Relaxed structures: amorphous Mg0.8Zr0.2O1.2 on GaN

The learned potential PET-MAD made the insulator by melting and quenching. DFT then relaxed each cell, the stacks only partly.

A periodic stack with two interfaces, and hydrogen caps where the channel is cut (Ga120H18Mg48N120O81Zr12), relaxed in r2SCAN:
399
Lattice="9.5674 5.5237 0 -9.5674 5.5237 0 0 0 46.2266" pbc="T T T"
Ga 3.228 5.523 0.03
Ga -6.357 5.543 0.062
Ga 1.607 8.25 0.092
Ga -0.012 11.032 0.097
N -3.173 1.85 0.62
N 0 1.851 0.617
N 3.187 1.863 0.632
N -4.775 4.606 0.646
N -1.595 4.614 0.614
N 1.607 4.6 0.625
N -0.003 7.343 0.627
N -3.177 7.371 0.637
N -1.602 10.112 0.642
N 4.813 4.607 0.656
N 3.212 7.365 0.668
N 1.606 10.119 0.656
Ga -3.186 1.841 2.573
Ga -0.001 1.851 2.584
Ga 3.189 1.852 2.585
Ga -7.969 4.602 2.611
Ga -4.778 4.602 2.592
Ga -1.595 4.606 2.572
Ga 1.595 4.604 2.578
Ga 4.791 4.603 2.589
Ga 7.963 4.597 2.589
Ga -3.187 7.367 2.579
Ga -0.008 7.359 2.583
Ga 3.198 7.364 2.606
N 0 0 3.237
N -4.784 2.762 3.237
N -1.595 2.762 3.237
N 1.595 2.762 3.237
N 4.784 2.762 3.237
N -6.378 5.524 3.237
N -3.189 5.524 3.237
N 0 5.524 3.237
N 3.189 5.524 3.237
N 6.378 5.524 3.237
N -1.595 8.286 3.237
N 1.595 8.286 3.237
Ga 0 0 5.194
Ga -4.784 2.762 5.194
Ga -1.595 2.762 5.194
Ga 1.595 2.762 5.194
Ga 4.784 2.762 5.194
Ga -6.378 5.524 5.194
Ga -3.189 5.524 5.194
Ga 0 5.524 5.194
Ga 3.189 5.524 5.194
Ga 6.378 5.524 5.194
Ga -1.595 8.286 5.194
Ga 1.595 8.286 5.194
N -3.189 1.841 5.835
N 0 1.841 5.835
N 3.189 1.841 5.835
N -7.973 4.603 5.835
N -4.784 4.603 5.835
N -1.595 4.603 5.835
N 1.595 4.603 5.835
N 4.784 4.603 5.835
N 7.973 4.603 5.835
N -3.189 7.365 5.835
N 0 7.365 5.835
N 3.189 7.365 5.835
Ga -3.189 1.841 7.792
Ga 0 1.841 7.792
Ga 3.189 1.841 7.792
Ga -7.973 4.603 7.792
Ga -4.784 4.603 7.792
Ga -1.595 4.603 7.792
Ga 1.595 4.603 7.792
Ga 4.784 4.603 7.792
Ga 7.973 4.603 7.792
Ga -3.189 7.365 7.792
Ga 0 7.365 7.792
Ga 3.189 7.365 7.792
N 0 0 8.432
N -4.784 2.762 8.432
N -1.595 2.762 8.432
N 1.595 2.762 8.432
N 4.784 2.762 8.432
N -6.378 5.524 8.432
N -3.189 5.524 8.432
N 0 5.524 8.432
N 3.189 5.524 8.432
N 6.378 5.524 8.432
N -1.595 8.286 8.432
N 1.595 8.286 8.432
Ga 0 0 10.389
Ga -4.784 2.762 10.389
Ga -1.595 2.762 10.389
Ga 1.595 2.762 10.389
Ga 4.784 2.762 10.389
Ga -6.378 5.524 10.389
Ga -3.189 5.524 10.389
Ga 0 5.524 10.389
Ga 3.189 5.524 10.389
Ga 6.378 5.524 10.389
Ga -1.595 8.286 10.389
Ga 1.595 8.286 10.389
N -3.189 1.841 11.029
N 0 1.841 11.029
N 3.189 1.841 11.029
N -7.973 4.603 11.029
N -4.784 4.603 11.029
N -1.595 4.603 11.029
N 1.595 4.603 11.029
N 4.784 4.603 11.029
N 7.973 4.603 11.029
N -3.189 7.365 11.029
N 0 7.365 11.029
N 3.189 7.365 11.029
H -3.189 1.841 12.049
H 0 1.841 12.049
H 3.189 1.841 12.049
H -7.973 4.603 12.049
H -1.595 4.603 12.049
H 4.784 4.603 12.049
H -3.189 7.365 12.049
H 0 7.365 12.049
H 3.189 7.365 12.049
H -3.189 1.841 16.009
H 0 1.841 16.009
H 3.189 1.841 16.009
H -7.973 4.603 16.009
H -1.595 4.603 16.009
H 4.784 4.603 16.009
H -3.189 7.365 16.009
H 0 7.365 16.009
H 3.189 7.365 16.009
N -3.189 1.841 17.029
N 0 1.841 17.029
N 3.189 1.841 17.029
N -7.973 4.603 17.029
N -4.784 4.603 17.029
N -1.595 4.603 17.029
N 1.595 4.603 17.029
N 4.784 4.603 17.029
N 7.973 4.603 17.029
N -3.189 7.365 17.029
N 0 7.365 17.029
N 3.189 7.365 17.029
Ga 0 0 17.669
Ga -4.784 2.762 17.669
Ga -1.595 2.762 17.669
Ga 1.595 2.762 17.669
Ga 4.784 2.762 17.669
Ga -6.378 5.524 17.669
Ga -3.189 5.524 17.669
Ga 0 5.524 17.669
Ga 3.189 5.524 17.669
Ga 6.378 5.524 17.669
Ga -1.595 8.286 17.669
Ga 1.595 8.286 17.669
N 0 0 19.626
N -4.784 2.762 19.626
N -1.595 2.762 19.626
N 1.595 2.762 19.626
N 4.784 2.762 19.626
N -6.378 5.524 19.626
N -3.189 5.524 19.626
N 0 5.524 19.626
N 3.189 5.524 19.626
N 6.378 5.524 19.626
N -1.595 8.286 19.626
N 1.595 8.286 19.626
Ga -3.189 1.841 20.266
Ga 0 1.841 20.266
Ga 3.189 1.841 20.266
Ga -7.973 4.603 20.266
Ga -4.784 4.603 20.266
Ga -1.595 4.603 20.266
Ga 1.595 4.603 20.266
Ga 4.784 4.603 20.266
Ga 7.973 4.603 20.266
Ga -3.189 7.365 20.266
Ga 0 7.365 20.266
Ga 3.189 7.365 20.266
N -3.189 1.841 22.223
N 0 1.841 22.223
N 3.189 1.841 22.223
N -7.973 4.603 22.223
N -4.784 4.603 22.223
N -1.595 4.603 22.223
N 1.595 4.603 22.223
N 4.784 4.603 22.223
N 7.973 4.603 22.223
N -3.189 7.365 22.223
N 0 7.365 22.223
N 3.189 7.365 22.223
Ga 0 0 22.863
Ga -4.784 2.762 22.863
Ga -1.595 2.762 22.863
Ga 1.595 2.762 22.863
Ga 4.784 2.762 22.863
Ga -6.378 5.524 22.863
Ga -3.189 5.524 22.863
Ga 0 5.524 22.863
Ga 3.189 5.524 22.863
Ga 6.378 5.524 22.863
Ga -1.595 8.286 22.863
Ga 1.595 8.286 22.863
N 0 0 24.82
N -4.784 2.762 24.82
N -1.595 2.762 24.82
N 1.595 2.762 24.82
N 4.784 2.762 24.82
N -6.378 5.524 24.82
N -3.189 5.524 24.82
N 0 5.524 24.82
N 3.189 5.524 24.82
N 6.378 5.524 24.82
N -1.595 8.286 24.82
N 1.595 8.286 24.82
Ga -0.005 1.843 25.463
Ga 3.193 1.844 25.469
Ga -7.974 4.604 25.46
Ga -4.782 4.598 25.466
Ga -1.598 4.599 25.468
Ga 1.593 4.606 25.454
Ga 4.786 4.599 25.474
Ga 7.967 4.602 25.468
Ga -3.193 7.365 25.48
Ga -0.003 7.366 25.47
Ga 3.193 7.368 25.468
Ga 6.377 7.364 25.482
N -0.01 1.838 27.416
N 3.179 1.837 27.43
N -4.795 4.587 27.413
N -1.603 4.587 27.416
N 1.583 4.605 27.404
N 4.776 4.584 27.421
N 7.956 4.595 27.415
N -3.207 7.356 27.429
N -0.01 7.361 27.429
N 3.186 7.365 27.419
N 6.368 7.355 27.432
N 1.582 10.125 27.42
Ga 1.579 2.773 28.014
Ga -6.374 5.508 28.02
Ga -0.019 5.508 28.029
Ga 3.189 5.515 28.029
Ga 9.538 5.516 28.024
Ga 1.593 8.282 28.034
Ga -1.608 2.75 28.087
Ga -3.201 5.505 28.067
Ga 6.361 5.509 28.089
Ga -4.79 8.277 28.108
Ga -1.618 8.282 28.074
Ga 4.781 8.277 28.097
O -1.595 2.715 29.937
O 1.557 2.785 29.905
O -3.213 5.448 29.895
O -6.399 5.51 29.915
O -0.008 5.491 29.913
O 3.151 5.516 29.879
O 6.332 5.475 29.931
O 9.533 5.525 29.902
O -1.627 8.279 29.918
O 1.597 8.287 29.919
O -4.833 8.248 29.969
O 4.773 8.272 29.95
Zr 1.603 0.966 30.892
Mg -3.192 3.632 30.891
Mg 3.252 3.698 30.923
Mg -4.723 6.406 30.893
Mg -1.648 6.442 30.853
Mg 4.787 6.436 30.857
Mg 7.851 6.432 30.86
Mg -0.104 9.15 30.893
Mg -0.137 3.703 30.964
Zr 1.523 6.485 31.021
Mg -3.212 9.099 30.951
Mg 3.248 9.164 30.981
O -3.174 7.128 32.046
O -0.004 7.335 32.039
O 1.773 4.629 32.094
O -8.098 4.72 32.089
O 3.179 7.201 32.075
O 0.06 1.819 32.234
O -1.744 4.496 32.168
O 4.808 4.734 32.213
O 7.942 4.76 32.175
O -6.624 7.222 32.222
O -3.147 1.824 32.29
O -4.864 4.576 32.291
Zr -3.034 5.672 33.426
Mg -1.599 2.774 33.488
Zr 0.016 10.816 33.488
Mg 1.533 2.637 33.613
Mg -4.738 2.878 33.604
Mg -6.292 5.544 33.565
Zr 3.095 5.489 33.56
Zr 6.299 5.482 33.555
Mg -0.048 7.303 34.057
O 4.68 6.51 34.379
O 8.024 6.227 34.501
O 2.941 3.73 34.58
O -3.092 3.815 34.587
O -8.061 6.233 34.625
O -4.667 6.373 34.584
O 1.64 6.393 34.556
O 0.005 9.229 34.653
O -0.078 3.337 34.819
O 6.293 3.948 34.828
O -1.679 6.345 34.777
O -6.152 3.718 34.886
Mg 4.627 2.835 35.146
Mg -4.79 4.819 35.898
Mg 2.766 7.445 35.862
Mg -1.505 9.893 35.866
Mg 1.59 4.484 36.057
Mg -7.871 4.589 36.086
Mg 0.218 1.723 36.175
Zr -1.506 4.268 36.253
Mg -2.754 7.137 36.308
O 2.9 5.783 36.932
O -3.169 5.282 37.018
O -0.161 10.929 37.023
O -4.635 7.912 37.084
O -1.371 2.562 37.194
O 1.636 2.787 37.213
O 0.008 5.155 37.189
O -1.794 8.549 37.227
O -6.182 5.251 37.269
O 1.647 8.429 37.257
Mg -6.468 7.168 37.666
Mg -0.169 9.089 38.236
Mg 3.559 4.583 38.293
Mg 1.475 6.472 38.276
Mg -1.44 1.009 38.391
Mg -3.281 8.692 38.485
Mg -4.308 5.871 38.562
Mg 2.915 9.262 38.552
Mg 0.51 3.614 38.805
O 1.978 4.84 39.406
O 5.052 4.295 39.52
O -3.031 7.019 39.543
O 0.147 7.468 39.546
O 8.112 4.795 39.568
O -5.889 7.078 39.566
O -5.033 4.399 39.721
O -0.135 1.784 39.754
O 6.459 7.163 39.756
O 3.134 7.554 39.765
O -7.941 4.586 39.858
O -1.031 4.395 40.009
Zr -1.34 6.306 40.292
Mg 6.355 5.249 40.688
Zr 4.918 8.061 40.682
Zr -0.001 0.045 40.766
Mg -1.695 2.702 40.753
Zr -6.264 5.649 40.873
Mg 1.516 8.142 40.899
Mg 4.691 2.876 40.952
Mg 2.892 5.464 41.005
O -3.216 3.407 42.041
O 4.716 6.47 41.995
O -1.364 0.896 42.144
O 6.262 3.767 42.111
O -7.93 6.225 42.134
O -6.322 3.786 42.192
O 3.257 3.819 42.182
O -4.998 6.556 42.167
O 1.695 6.557 42.221
O 0.209 9.311 42.152
O -1.56 6.403 42.253
Mg -3.19 7.423 43.312
Mg -1.727 10.018 43.331
Mg -3.171 1.857 43.44
Mg 3.216 2.037 43.41
Mg -4.728 4.59 43.428
Mg 4.823 4.601 43.385
Mg 0.004 7.222 43.361
Mg 3.258 7.283 43.432
Mg -1.715 4.723 43.483
Mg 1.788 4.691 43.492
Zr 1.626 10.041 43.499
Mg -0.056 1.715 43.598
O -1.558 2.823 44.307
O 1.532 2.765 44.297
O 0.036 5.416 44.319
O 6.42 5.564 44.342
O -1.545 8.263 44.328
O -4.779 2.77 44.365
O 4.814 2.788 44.385
O -6.388 5.547 44.418
O -3.254 5.56 44.355
O 3.295 5.55 44.43
O 1.632 8.237 44.438
O 0.035 10.972 44.445
Ga -4.776 2.764 46.211
Ga -1.596 2.784 46.188
Ga 1.596 2.771 46.181
Ga 4.806 2.775 46.209
Ga -3.199 5.546 46.207
Ga 0.013 5.502 46.18
Ga 6.385 5.529 46.188
Ga -1.59 8.277 46.172

A periodic stack with two interfaces, and hydrogen caps where the channel is cut (Ga120H18Mg48N120O81Zr12), relaxed in r2SCAN:
399
Lattice="9.5674 5.5237 0 -9.5674 5.5237 0 0 0 46.1585" pbc="T T T"
Ga -1.605 2.748 0.012
Ga -1.599 8.275 0.05
Ga 0.003 11.031 0.028
Ga -0.011 5.505 0.052
Ga 3.213 5.5 0.065
Ga 1.594 8.298 0.065
N 0.006 1.834 0.628
N -7.959 4.611 0.647
N -4.789 4.598 0.609
N 1.599 4.582 0.642
N 4.797 4.575 0.645
N -6.373 7.351 0.608
N -3.203 7.35 0.615
N 3.197 7.364 0.639
N 6.373 7.351 0.644
N -1.604 4.592 0.651
N 0.006 7.353 0.662
N -1.585 10.118 0.658
Ga 0.001 1.843 2.587
Ga -7.968 4.61 2.597
Ga -4.786 4.604 2.573
Ga -1.6 4.602 2.596
Ga 1.595 4.597 2.598
Ga 4.79 4.594 2.587
Ga 7.972 4.605 2.6
Ga -6.374 7.364 2.567
Ga -3.198 7.363 2.574
Ga 0 7.364 2.609
Ga 3.194 7.367 2.597
Ga 6.376 7.362 2.588
N 0 0 3.237
N -4.784 2.762 3.237
N -1.595 2.762 3.237
N 1.595 2.762 3.237
N 4.784 2.762 3.237
N -6.378 5.524 3.237
N -3.189 5.524 3.237
N 0 5.524 3.237
N 3.189 5.524 3.237
N 6.378 5.524 3.237
N -1.595 8.286 3.237
N 1.595 8.286 3.237
Ga 0 0 5.194
Ga -4.784 2.762 5.194
Ga -1.595 2.762 5.194
Ga 1.595 2.762 5.194
Ga 4.784 2.762 5.194
Ga -6.378 5.524 5.194
Ga -3.189 5.524 5.194
Ga 0 5.524 5.194
Ga 3.189 5.524 5.194
Ga 6.378 5.524 5.194
Ga -1.595 8.286 5.194
Ga 1.595 8.286 5.194
N -3.189 1.841 5.834
N 0 1.841 5.834
N 3.189 1.841 5.834
N -7.973 4.603 5.834
N -4.784 4.603 5.834
N -1.595 4.603 5.834
N 1.595 4.603 5.834
N 4.784 4.603 5.834
N 7.973 4.603 5.834
N -3.189 7.365 5.834
N 0 7.365 5.834
N 3.189 7.365 5.834
Ga -3.189 1.841 7.791
Ga 0 1.841 7.791
Ga 3.189 1.841 7.791
Ga -7.973 4.603 7.791
Ga -4.784 4.603 7.791
Ga -1.595 4.603 7.791
Ga 1.595 4.603 7.791
Ga 4.784 4.603 7.791
Ga 7.973 4.603 7.791
Ga -3.189 7.365 7.791
Ga 0 7.365 7.791
Ga 3.189 7.365 7.791
N 0 0 8.432
N -4.784 2.762 8.432
N -1.595 2.762 8.432
N 1.595 2.762 8.432
N 4.784 2.762 8.432
N -6.378 5.524 8.432
N -3.189 5.524 8.432
N 0 5.524 8.432
N 3.189 5.524 8.432
N 6.378 5.524 8.432
N -1.595 8.286 8.432
N 1.595 8.286 8.432
Ga 0 0 10.389
Ga -4.784 2.762 10.389
Ga -1.595 2.762 10.389
Ga 1.595 2.762 10.389
Ga 4.784 2.762 10.389
Ga -6.378 5.524 10.389
Ga -3.189 5.524 10.389
Ga 0 5.524 10.389
Ga 3.189 5.524 10.389
Ga 6.378 5.524 10.389
Ga -1.595 8.286 10.389
Ga 1.595 8.286 10.389
N -3.189 1.841 11.029
N 0 1.841 11.029
N 3.189 1.841 11.029
N -7.973 4.603 11.029
N -4.784 4.603 11.029
N -1.595 4.603 11.029
N 1.595 4.603 11.029
N 4.784 4.603 11.029
N 7.973 4.603 11.029
N -3.189 7.365 11.029
N 0 7.365 11.029
N 3.189 7.365 11.029
H -3.189 1.841 12.049
H 0 1.841 12.049
H 3.189 1.841 12.049
H -7.973 4.603 12.049
H -1.595 4.603 12.049
H 4.784 4.603 12.049
H -3.189 7.365 12.049
H 0 7.365 12.049
H 3.189 7.365 12.049
H -3.189 1.841 16.009
H 0 1.841 16.009
H 3.189 1.841 16.009
H -7.973 4.603 16.009
H -1.595 4.603 16.009
H 4.784 4.603 16.009
H -3.189 7.365 16.009
H 0 7.365 16.009
H 3.189 7.365 16.009
N -3.189 1.841 17.029
N 0 1.841 17.029
N 3.189 1.841 17.029
N -7.973 4.603 17.029
N -4.784 4.603 17.029
N -1.595 4.603 17.029
N 1.595 4.603 17.029
N 4.784 4.603 17.029
N 7.973 4.603 17.029
N -3.189 7.365 17.029
N 0 7.365 17.029
N 3.189 7.365 17.029
Ga 0 0 17.669
Ga -4.784 2.762 17.669
Ga -1.595 2.762 17.669
Ga 1.595 2.762 17.669
Ga 4.784 2.762 17.669
Ga -6.378 5.524 17.669
Ga -3.189 5.524 17.669
Ga 0 5.524 17.669
Ga 3.189 5.524 17.669
Ga 6.378 5.524 17.669
Ga -1.595 8.286 17.669
Ga 1.595 8.286 17.669
N 0 0 19.626
N -4.784 2.762 19.626
N -1.595 2.762 19.626
N 1.595 2.762 19.626
N 4.784 2.762 19.626
N -6.378 5.524 19.626
N -3.189 5.524 19.626
N 0 5.524 19.626
N 3.189 5.524 19.626
N 6.378 5.524 19.626
N -1.595 8.286 19.626
N 1.595 8.286 19.626
Ga -3.189 1.841 20.266
Ga 0 1.841 20.266
Ga 3.189 1.841 20.266
Ga -7.973 4.603 20.266
Ga -4.784 4.603 20.266
Ga -1.595 4.603 20.266
Ga 1.595 4.603 20.266
Ga 4.784 4.603 20.266
Ga 7.973 4.603 20.266
Ga -3.189 7.365 20.266
Ga 0 7.365 20.266
Ga 3.189 7.365 20.266
N -3.189 1.841 22.223
N 0 1.841 22.223
N 3.189 1.841 22.223
N -7.973 4.603 22.223
N -4.784 4.603 22.223
N -1.595 4.603 22.223
N 1.595 4.603 22.223
N 4.784 4.603 22.223
N 7.973 4.603 22.223
N -3.189 7.365 22.223
N 0 7.365 22.223
N 3.189 7.365 22.223
Ga 0 0 22.863
Ga -4.784 2.762 22.863
Ga -1.595 2.762 22.863
Ga 1.595 2.762 22.863
Ga 4.784 2.762 22.863
Ga -6.378 5.524 22.863
Ga -3.189 5.524 22.863
Ga 0 5.524 22.863
Ga 3.189 5.524 22.863
Ga 6.378 5.524 22.863
Ga -1.595 8.286 22.863
Ga 1.595 8.286 22.863
N 0 0 24.82
N -4.784 2.762 24.82
N -1.595 2.762 24.82
N 1.595 2.762 24.82
N 4.784 2.762 24.82
N -6.378 5.524 24.82
N -3.189 5.524 24.82
N 0 5.524 24.82
N 3.189 5.524 24.82
N 6.378 5.524 24.82
N -1.595 8.286 24.82
N 1.595 8.286 24.82
Ga -3.189 1.841 25.461
Ga -0.002 1.838 25.487
Ga -7.972 4.61 25.492
Ga -4.792 4.608 25.483
Ga -1.601 4.601 25.462
Ga 1.597 4.601 25.46
Ga 4.784 4.608 25.47
Ga 7.977 4.614 25.473
Ga -6.381 7.36 25.481
Ga -3.193 7.366 25.46
Ga 0.005 7.369 25.458
Ga 3.188 7.368 25.469
N -0.002 1.84 27.442
N 3.178 1.837 27.445
N -4.808 4.627 27.439
N -1.617 4.615 27.407
N 1.589 4.605 27.401
N 4.775 4.616 27.415
N 7.988 4.625 27.423
N -3.201 7.383 27.414
N 0.008 7.38 27.413
N 3.179 7.384 27.411
N 6.374 7.365 27.388
N -7.967 4.624 27.457
Ga -4.774 2.764 28.041
Ga 4.763 2.783 28.025
Ga -0.01 5.519 27.992
Ga -1.596 8.307 27.985
Ga 0.008 0.006 28.144
Ga -1.616 2.762 28.058
Ga 1.584 2.775 28.06
Ga -3.207 5.535 28.052
Ga 3.174 5.542 28.061
Ga 6.378 5.537 28.064
Ga 1.605 8.307 28.056
Ga -6.389 5.535 28.151
O -0.027 5.541 29.849
O -4.742 2.767 29.861
O -1.654 2.781 29.88
O 1.608 2.807 29.922
O 4.745 2.777 29.911
O 6.392 5.516 29.894
O -3.252 5.606 29.913
O 3.129 5.57 29.883
O -1.596 8.286 29.862
O 1.57 8.312 29.948
O -9.518 5.506 30
O -6.402 5.571 30.061
Mg -0.098 1.959 30.916
Mg -4.753 4.493 30.897
Mg -1.669 4.56 30.865
Mg 1.557 4.621 30.896
Mg 7.957 4.748 30.937
Mg 4.751 4.772 30.895
Mg 3.35 7.33 30.872
Mg 6.337 7.338 30.852
Zr 0.053 7.294 30.998
Zr -3.19 7.493 31.042
Zr 3.096 2.036 31.271
Zr -7.91 4.623 31.459
O 1.48 1.088 32.026
O 3.18 3.855 32.017
O -1.619 6.47 31.964
O 3.261 9.032 31.998
O -0.106 9.089 32.04
O -1.604 1.071 32.149
O 6.394 3.734 32.098
O -0.256 3.767 32.119
O 1.462 6.343 32.133
O 4.787 6.431 32.087
O -3.24 3.804 32.174
O -4.72 6.699 32.166
Mg 3.183 5.484 33.424
Mg 6.317 5.51 33.419
Zr -1.746 2.828 33.494
Mg 0.145 5.386 33.524
Mg -3.303 5.532 33.542
Mg 4.635 8.354 33.502
Mg -0.06 0.304 33.667
O -7.989 4.695 33.694
Mg -4.46 8.304 33.949
Mg 1.671 8.253 33.909
Mg -1.368 8.525 33.916
O -4.806 4.64 34.447
O 7.968 4.868 34.44
O -2.849 7.296 34.439
O 6.224 7.355 34.403
O -1.52 4.638 34.502
O 4.704 4.653 34.491
O 3.231 7.257 34.513
O 0.072 7.251 34.552
O -0.435 1.948 34.701
O 3.451 2.048 34.707
Mg -6.548 5.655 34.693
O 1.615 4.766 34.758
Mg 4.793 6.302 35.638
Mg -1.641 6.284 35.718
Zr 2.963 3.544 35.988
Mg -0.13 3.677 35.976
Mg 8.003 6.27 35.981
Mg 1.529 6.409 35.995
Mg -4.592 4.865 36.324
O -6.493 5.11 36.67
O 1.406 2.895 36.925
O 3.353 5.699 36.945
O -0.251 5.677 37.03
O -3.103 5.78 37.084
O 6.314 5.935 37.061
O -1.399 2.725 37.269
O 1.535 8.011 37.318
O -0.133 10.926 37.276
O 4.257 3.076 37.456
Mg -3.981 7.339 37.947
Zr 1.646 10.014 37.906
Mg 5.031 4.763 38.053
Mg 0.292 1.944 38.19
Mg -1.79 4.614 38.192
Mg -2.824 1.84 38.337
Mg 3.099 7.085 38.399
Mg 0.091 7.172 38.408
Mg -1.502 10.092 38.495
O -2.965 8.865 38.948
O 3.136 9.058 39.326
O -8.051 6.229 39.356
O -3.021 3.463 39.469
O 4.686 6.107 39.514
O 0.167 9.197 39.489
O -1.281 6.245 39.629
O -4.572 6.386 39.625
O -0.076 3.528 39.694
O 7.875 6.257 39.714
O 1.628 6.435 39.793
Mg -4.68 4.378 39.988
Mg -6.373 6.944 40.012
Mg -2.863 7.349 40.307
Zr 0.102 5.205 40.608
Mg 1.727 8.413 40.606
Mg 0.042 11.021 40.552
Mg -1.582 2.578 40.671
Mg 6.227 5.652 40.807
Mg 3.343 5.793 40.896
O 3.129 1.824 41.996
O -0.049 1.643 42.113
O -3.045 1.822 42.117
O -1.39 4.444 42.107
O -4.743 4.529 42.086
O 7.947 4.648 42.128
O 1.685 4.771 42.106
O 4.758 4.839 42.079
O 2.993 7.406 42.137
O 1.424 10.072 42.055
O 0.069 7.29 42.219
O -3.08 7.398 42.217
Zr 1.64 0.969 43.038
Zr -3.194 3.674 43.032
Mg -4.697 6.515 43.025
Mg 3.309 3.684 43.103
Zr -0.213 9.179 43.105
Mg -6.309 3.689 43.178
Mg 6.248 3.664 43.167
Mg -1.667 6.446 43.252
Mg 7.942 6.414 43.322
Mg -0.016 3.601 43.368
Zr 1.642 6.445 43.361
Mg 4.894 6.402 43.368
O 4.73 2.75 44.228
O -6.433 5.5 44.227
O -1.606 2.74 44.323
O 1.587 2.708 44.256
O -4.733 2.752 44.267
O -3.153 5.424 44.268
O 0.012 5.485 44.346
O 6.41 5.481 44.32
O 1.565 8.323 44.345
O 0.025 10.972 44.313
O 3.217 5.539 44.361
O -1.551 8.264 44.358
Ga 1.606 2.745 46.143
Ga -4.771 2.754 46.144
Ga -6.374 5.518 46.099
Ga -3.188 5.51 46.129
Ga 6.386 5.501 46.145
Ga -4.789 8.276 46.064
